Relaxed structures: Si0.71875Ge0.28125/Si0.875Sn0.125 on Ge(001)

Each layer is strained to the substrate's lattice, and an alloy is one quasirandom cell.

A superlattice of the two layers (Ge11Si80Sn5), relaxed in r2SCAN:
96
Lattice="7.9903 0 0 0 7.9903 0 0 0 32.5846" pbc="T T T"
Si 7.981 0.01 0.643
Si 7.98 3.992 0.619
Si 4 4.117 0.707
Ge 3.999 7.877 0.73
Si 6.033 0.008 2.024
Si 1.976 4.018 1.976
Si 6.009 3.999 1.985
Si 1.952 7.977 2.028
Si 1.996 2.021 3.309
Si 5.993 2.011 3.326
Si 1.961 5.977 3.346
Ge 6.03 5.989 3.372
Si 3.986 2.028 4.646
Si 0.008 2.033 4.651
Si 0.035 5.964 4.728
Si 3.961 5.967 4.658
Ge 0.043 0.017 6.03
Ge 3.953 0 6.002
Si 4.006 4 6
Si 7.98 3.984 6.028
Si 5.989 3.997 7.336
Si 2.007 0.004 7.441
Ge 5.985 -0.001 7.387
Ge 2.002 3.992 7.389
Ge 5.965 2.039 8.749
Si 2.024 1.986 8.751
Si 1.997 6.004 8.771
Ge 5.996 5.952 8.769
Ge 0.034 2.004 10.126
Si 3.962 2.029 10.103
Si 0.029 5.984 10.133
Si 3.968 5.96 10.11
Ge 3.986 0.006 11.443
Si 0.02 4.016 11.485
Si 3.975 3.988 11.456
Si 0.01 7.967 11.471
Si 6.011 0.022 12.778
Si 2.005 3.994 12.821
Si 5.986 3.968 12.763
Si 1.98 7.986 12.823
Si 1.994 1.993 14.148
Si 5.999 1.994 14.12
Si 2.009 5.99 14.143
Ge 5.981 5.99 14.109
Si 0.012 5.988 15.439
Si 4.006 1.988 15.463
Si 7.983 1.993 15.472
Si 3.984 5.993 15.493
Si 4.003 0 16.816
Si 4.01 3.985 16.795
Si 7.979 4.019 16.763
Si 7.987 7.955 16.776
Si 1.982 4.01 18.062
Si 6.014 4.005 18.135
Si 1.981 7.962 18.111
Si 6.015 7.967 18.138
Si 1.881 2.018 19.326
Si 6.115 1.99 19.426
Si 2.007 5.954 19.455
Si 5.988 5.985 19.511
Si 0.058 2.011 20.801
Sn 3.946 2.009 20.808
Si 0.03 5.966 20.794
Si 3.969 5.957 20.857
Si 0.141 7.97 22.073
Si 0.033 4.005 22.176
Si 3.845 7.877 22.218
Si 3.978 4.079 22.319
Sn 6.029 0.066 23.516
Si 6.04 3.941 23.522
Si 1.963 4.028 23.624
Si 1.947 7.947 23.614
Si 1.885 1.996 24.893
Si 6.12 2.126 24.989
Si 1.969 5.987 25.036
Sn 5.997 5.888 25.149
Si 0.035 2.028 26.389
Sn 3.976 2.023 26.399
Si 0.139 5.984 26.506
Si 3.841 5.977 26.528
Si 0.027 0.004 27.753
Si 0.056 4.007 27.789
Si 3.942 4.089 27.931
Si 3.967 7.904 27.884
Si 6.039 4.036 29.123
Si 6.032 7.954 29.118
Si 1.95 4.006 29.222
Si 1.955 7.984 29.174
Si 6.112 1.998 30.384
Si 1.874 1.99 30.46
Si 6.028 5.996 30.521
Si 1.96 6.003 30.552
Sn 4.009 2.017 31.845
Si 4.001 5.98 31.844
Si 7.973 1.994 31.856
Si 7.981 6.003 31.903
